Relaxed structures: P4/nmm SrHCl(001) on P63/mmc MoS2(0001)

5 cells of SrHCl(001) on 9 of MoS2(0001), with [110] along [1-100]; the film is strained by −1.1% and −4.8% in the plane and +3.6% along its normal. The learned potential PET-MAD placed the film on the substrate, for up to three pairs of terminations. DFT then relaxed up to 6 Å on each side of the interface, with the rest of the substrate held and the rest of the film rigid, and the same atoms of each slab alone.

The interface (30 Cl, 30 H, 36 Mo, 72 S and 30 Sr atoms), relaxed in r2SCAN+rVV10:
198
Lattice="0 5.4989 0 -14.2865 -2.7494 0 0 0 57.6" pbc="T T F"
S -12.7 -1.832 6.69
S -9.526 -1.832 6.69
S -11.113 0.918 6.69
S -7.938 0.918 6.69
S -4.763 0.918 6.69
S -1.589 0.918 6.69
S -6.351 3.667 6.69
S -3.176 3.667 6.69
S -0.001 3.667 6.69
Mo -11.114 -0.916 8.246
Mo -7.939 -0.916 8.246
Mo -4.764 -0.916 8.246
Mo -12.701 1.833 8.246
Mo -9.527 1.833 8.246
Mo -6.352 1.833 8.246
Mo -3.177 1.833 8.246
Mo -0.002 1.833 8.246
Mo -1.59 4.583 8.246
S -12.701 -1.831 9.802
S -9.526 -1.831 9.802
S -11.114 0.918 9.802
S -7.939 0.918 9.802
S -4.764 0.918 9.802
S -1.589 0.918 9.802
S -6.352 3.668 9.802
S -3.177 3.668 9.802
S -0.002 3.668 9.802
S -11.112 -0.916 12.851
S -7.937 -0.916 12.851
S -4.762 -0.916 12.851
S -12.699 1.833 12.851
S -9.524 1.833 12.851
S -6.349 1.833 12.851
S -3.175 1.833 12.851
S 0 1.833 12.851
S -1.587 4.582 12.851
Mo -12.699 -1.833 14.407
Mo -9.524 -1.833 14.407
Mo -11.112 0.916 14.407
Mo -7.937 0.916 14.407
Mo -4.762 0.916 14.407
Mo -1.587 0.916 14.407
Mo -6.349 3.666 14.407
Mo -3.175 3.666 14.407
Mo 0 3.666 14.407
S -11.112 -0.916 15.963
S -7.937 -0.916 15.963
S -4.762 -0.916 15.963
S -12.699 1.833 15.963
S -9.524 1.833 15.963
S -6.349 1.833 15.963
S -3.175 1.833 15.963
S 0 1.833 15.963
S -1.587 4.582 15.963
S -12.699 -1.833 19.053
S -9.524 -1.833 19.053
S -11.112 0.916 19.053
S -7.937 0.916 19.053
S -4.762 0.916 19.053
S -1.587 0.916 19.053
S -6.349 3.666 19.053
S -3.175 3.666 19.053
S 0 3.666 19.053
Mo -11.112 -0.916 20.608
Mo -7.937 -0.916 20.608
Mo -4.762 -0.916 20.608
Mo -12.699 1.833 20.608
Mo -9.524 1.833 20.608
Mo -6.349 1.833 20.608
Mo -3.175 1.833 20.608
Mo 0 1.833 20.608
Mo -1.587 4.582 20.608
S -12.699 -1.833 22.164
S -9.524 -1.833 22.164
S -11.112 0.916 22.164
S -7.937 0.916 22.164
S -4.762 0.916 22.164
S -1.587 0.916 22.164
S -6.349 3.666 22.164
S -3.175 3.666 22.164
S 0 3.666 22.164
S -14.284 -0.91 25.208
S -11.106 -0.914 25.21
S -7.935 -0.911 25.207
S -4.755 -0.912 25.21
S -12.695 1.838 25.208
S -9.524 1.835 25.21
S -6.345 1.839 25.207
S -3.171 1.835 25.212
S -1.588 4.586 25.21
Mo -12.695 -1.826 26.761
Mo -9.52 -1.832 26.765
Mo -14.284 0.924 26.76
Mo -11.11 0.918 26.765
Mo -7.934 0.923 26.761
Mo -4.76 0.92 26.765
Mo -1.583 0.92 26.765
Mo -6.345 3.674 26.759
Mo -3.172 3.666 26.768
S -14.281 -0.901 28.313
S -11.105 -0.921 28.318
S -7.933 -0.906 28.314
S -4.758 -0.914 28.32
S -12.698 1.844 28.316
S -9.524 1.828 28.318
S -6.348 1.849 28.313
S -3.171 1.825 28.319
S -1.585 4.584 28.32
Cl -11.783 0.485 31.445
Cl -6.067 0.465 31.443
Cl -0.354 0.467 31.443
Cl -8.924 3.237 31.446
Cl -3.211 3.248 31.447
Sr -11.782 -2.267 32.569
Sr -8.925 0.482 32.568
Sr -3.211 0.485 32.569
Sr -6.066 3.227 32.575
Sr -0.354 3.228 32.57
H -13.211 -0.894 34
H -10.354 -0.892 34.001
H -7.497 -0.893 34.002
H -4.639 -0.892 34.003
H -13.211 1.856 34.001
H -10.354 1.857 34
H -7.497 1.855 34.001
H -4.639 1.855 34.002
H -1.782 1.856 34
H -1.782 4.607 34.002
Sr -11.783 0.482 35.442
Sr -6.068 0.481 35.444
Sr -0.353 0.481 35.443
Sr -8.926 3.231 35.442
Sr -3.21 3.232 35.443
Cl -11.783 -2.268 36.521
Cl -8.925 0.482 36.521
Cl -3.211 0.482 36.521
Cl -6.068 3.231 36.521
Cl -0.354 3.231 36.521
Cl -11.781 0.482 38.619
Cl -6.066 0.482 38.619
Cl -0.352 0.482 38.619
Cl -8.924 3.231 38.619
Cl -3.209 3.231 38.619
Sr -8.926 0.481 39.714
Sr -3.211 0.481 39.714
Sr -11.783 3.231 39.714
Sr -6.068 3.231 39.714
Sr -0.354 3.231 39.714
H -13.213 -0.893 41.168
H -10.354 -0.894 41.167
H -7.498 -0.893 41.168
H -13.211 1.855 41.167
H -10.355 1.856 41.168
H -7.497 1.855 41.167
H -4.641 1.856 41.168
H -1.782 1.855 41.167
H -4.64 4.605 41.167
H -1.783 4.605 41.168
Sr -11.783 0.482 42.62
Sr -6.069 0.482 42.62
Sr -0.354 0.482 42.62
Sr -8.926 3.231 42.62
Sr -3.211 3.231 42.62
Cl -11.783 -2.268 43.713
Cl -8.925 0.482 43.713
Cl -3.211 0.482 43.713
Cl -6.068 3.231 43.713
Cl -0.354 3.231 43.713
Cl -11.781 0.482 45.811
Cl -6.066 0.482 45.811
Cl -0.352 0.482 45.811
Cl -8.924 3.231 45.811
Cl -3.209 3.231 45.811
Sr -11.789 -2.267 46.921
Sr -8.932 0.482 46.921
Sr -3.218 0.482 46.921
Sr -6.075 3.232 46.921
Sr -0.36 3.232 46.921
H -13.215 -0.894 48.365
H -10.36 -0.894 48.365
H -7.5 -0.894 48.365
H -4.645 -0.894 48.365
H -13.217 1.855 48.365
H -10.357 1.855 48.365
H -7.502 1.855 48.365
H -4.643 1.855 48.365
H -1.788 1.855 48.365
H -1.786 4.605 48.365
Sr -11.784 0.482 49.808
Sr -6.07 0.482 49.808
Sr -0.355 0.482 49.808
Sr -8.927 3.232 49.808
Sr -3.213 3.232 49.808
Cl -11.784 -2.266 50.992
Cl -8.927 0.484 50.992
Cl -3.212 0.484 50.992
Cl -6.07 3.233 50.992
Cl -0.355 3.233 50.992

The strained slab of P4/nmm SrHCl(001) alone (30 Cl, 30 H and 30 Sr atoms), relaxed in r2SCAN+rVV10:
90
Lattice="0 5.4989 0 -14.2865 -2.7494 0 0 0 33.6" pbc="T T F"
Cl -11.782 0.491 6.973
Cl -6.067 0.491 6.973
Cl -0.353 0.491 6.973
Cl -8.924 3.241 6.973
Cl -3.21 3.241 6.973
Sr -11.783 -2.259 8.156
Sr -8.925 0.491 8.156
Sr -3.211 0.491 8.156
Sr -6.068 3.24 8.156
Sr -0.354 3.24 8.156
H -13.214 -0.887 9.6
H -10.355 -0.889 9.6
H -7.499 -0.887 9.6
H -4.641 -0.889 9.6
H -13.212 1.861 9.6
H -10.356 1.862 9.6
H -7.498 1.861 9.6
H -4.642 1.862 9.6
H -1.783 1.861 9.6
H -1.784 4.612 9.6
Sr -11.783 0.488 11.046
Sr -6.068 0.487 11.046
Sr -0.353 0.487 11.046
Sr -8.925 3.237 11.046
Sr -3.211 3.237 11.046
Cl -11.782 -2.263 12.156
Cl -8.925 0.487 12.156
Cl -3.21 0.487 12.156
Cl -6.068 3.236 12.156
Cl -0.353 3.236 12.156
Cl -11.78 0.487 14.254
Cl -6.066 0.487 14.254
Cl -0.351 0.487 14.254
Cl -8.923 3.236 14.254
Cl -3.208 3.236 14.254
Sr -11.782 -2.263 15.348
Sr -8.925 0.486 15.348
Sr -3.211 0.486 15.348
Sr -6.068 3.236 15.348
Sr -0.353 3.236 15.348
H -13.212 -0.888 16.802
H -10.354 -0.889 16.801
H -7.498 -0.888 16.802
H -4.639 -0.889 16.801
H -13.211 1.86 16.801
H -10.355 1.861 16.802
H -7.496 1.86 16.801
H -4.64 1.861 16.802
H -1.782 1.86 16.801
H -1.783 4.611 16.802
Sr -11.783 0.487 18.255
Sr -6.068 0.487 18.255
Sr -0.354 0.487 18.255
Sr -8.926 3.236 18.255
Sr -3.211 3.236 18.255
Cl -11.782 -2.263 19.348
Cl -8.925 0.487 19.348
Cl -3.21 0.487 19.348
Cl -6.068 3.236 19.348
Cl -0.353 3.236 19.348
Cl -11.78 0.487 21.446
Cl -6.066 0.487 21.446
Cl -0.351 0.487 21.446
Cl -8.923 3.236 21.446
Cl -3.208 3.236 21.446
Sr -11.789 -2.262 22.555
Sr -8.932 0.487 22.555
Sr -3.217 0.487 22.555
Sr -6.074 3.237 22.555
Sr -0.36 3.237 22.555
H -13.214 -0.889 24
H -10.359 -0.889 24
H -7.5 -0.889 24
H -4.645 -0.889 24
H -13.216 1.861 24
H -10.357 1.861 24
H -7.502 1.861 24
H -4.642 1.861 24
H -1.787 1.861 24
H -1.785 4.61 24
Sr -11.784 0.487 25.442
Sr -6.069 0.487 25.442
Sr -0.355 0.487 25.442
Sr -8.927 3.237 25.442
Sr -3.212 3.237 25.442
Cl -11.784 -2.261 26.627
Cl -8.927 0.489 26.627
Cl -3.212 0.489 26.627
Cl -6.069 3.238 26.627
Cl -0.355 3.238 26.627
